Relaxed surfaces of TmAlO3 (Pnma)

Miller indices refer to the conventional cell with roughly a = 5.3 Å, b = 7.3 Å, c = 5.1 Å. A slab's termination, or an adsorbate's site, needn't be the most stable one. Unless it was free, the lattice is the bulk crystal's, which may come from another functional.

A (100) slab (8 Al, 24 O and 8 Tm atoms), relaxed in r2SCAN:
40
Lattice="5.0968 0 0 0 7.2999 0 0 0 25.4231" pbc="T T F"
O 3.457 3.786 7.837
O 3.457 7.164 7.837
Tm 2.701 1.825 8.439
O 0.475 5.475 8.472
O 4.833 1.825 8.762
Al 4.981 3.767 8.82
Al 4.981 7.183 8.82
Tm 2.583 5.475 8.891
O 1.506 0.338 9.733
O 1.506 3.312 9.733
O 4.106 4.01 10.393
O 4.106 6.94 10.393
Tm 0.136 1.825 11.007
O 2.053 5.475 11.196
Al 2.54 3.687 11.348
Al 2.54 7.263 11.348
O 3.025 1.825 11.43
Tm 5.034 5.475 11.792
O 1.023 0.355 12.432
O 1.023 3.295 12.432
O 3.572 4.005 12.991
O 3.572 6.945 12.991
Tm 2.485 1.825 13.631
O 0.477 5.475 13.993
Al 5.088 0.037 14.075
Al 5.088 3.613 14.075
O 4.601 1.825 14.227
Tm 2.684 5.475 14.416
O 1.558 0.36 15.03
O 1.558 3.29 15.03
O 4.055 3.988 15.69
O 4.055 6.962 15.69
Tm 0.035 1.825 16.532
Al 2.432 0.117 16.603
Al 2.432 3.533 16.603
O 2.285 5.475 16.661
O 3.024 1.825 16.951
Tm 0.152 5.475 16.984
O 0.909 0.136 17.586
O 0.909 3.514 17.586

A (100) slab with OH added as an adsorbate (8 Al, 1 H, 25 O and 8 Tm atoms, net moment 1 μB), relaxed in r2SCAN with the first 27 atoms held:
42
Lattice="5.0968 0 0 0 7.2999 0 0 0 25.4231" pbc="T T F"
O 3.457 3.786 6.587
O 3.457 7.164 6.587
Tm 2.701 1.825 7.189
O 0.475 5.475 7.222
O 4.833 1.825 7.512
Al 4.981 3.767 7.57
Tm 2.583 5.475 7.641
Al 4.981 7.183 7.57
O 1.506 0.338 8.483
O 1.506 3.312 8.483
O 4.106 4.01 9.143
O 4.106 6.94 9.143
Tm 0.136 1.825 9.757
O 2.053 5.475 9.946
Al 2.54 3.687 10.098
Al 2.54 7.263 10.098
O 3.025 1.825 10.18
Tm 5.034 5.475 10.542
O 1.023 0.355 11.182
O 1.023 3.295 11.182
O 3.572 4.005 11.741
O 3.572 6.945 11.741
Tm 2.485 1.825 12.381
O 0.477 5.475 12.743
Al 5.088 0.037 12.825
Al 5.088 3.613 12.825
O 4.601 1.825 12.977
Tm 2.658 5.459 13.179
O 1.543 0.4 13.784
O 1.565 3.287 13.881
O 4.104 4.01 14.398
O 4.064 6.96 14.447
Tm 0.047 1.738 15.195
O 2.175 5.528 15.316
Al 2.415 0.107 15.363
Al 2.686 3.616 15.548
O 3.077 1.782 15.716
Tm 0.048 5.507 15.812
O 0.99 3.449 16.229
O 0.898 0.167 16.371
O 3.634 4.305 17.025
H 3.902 3.676 17.699
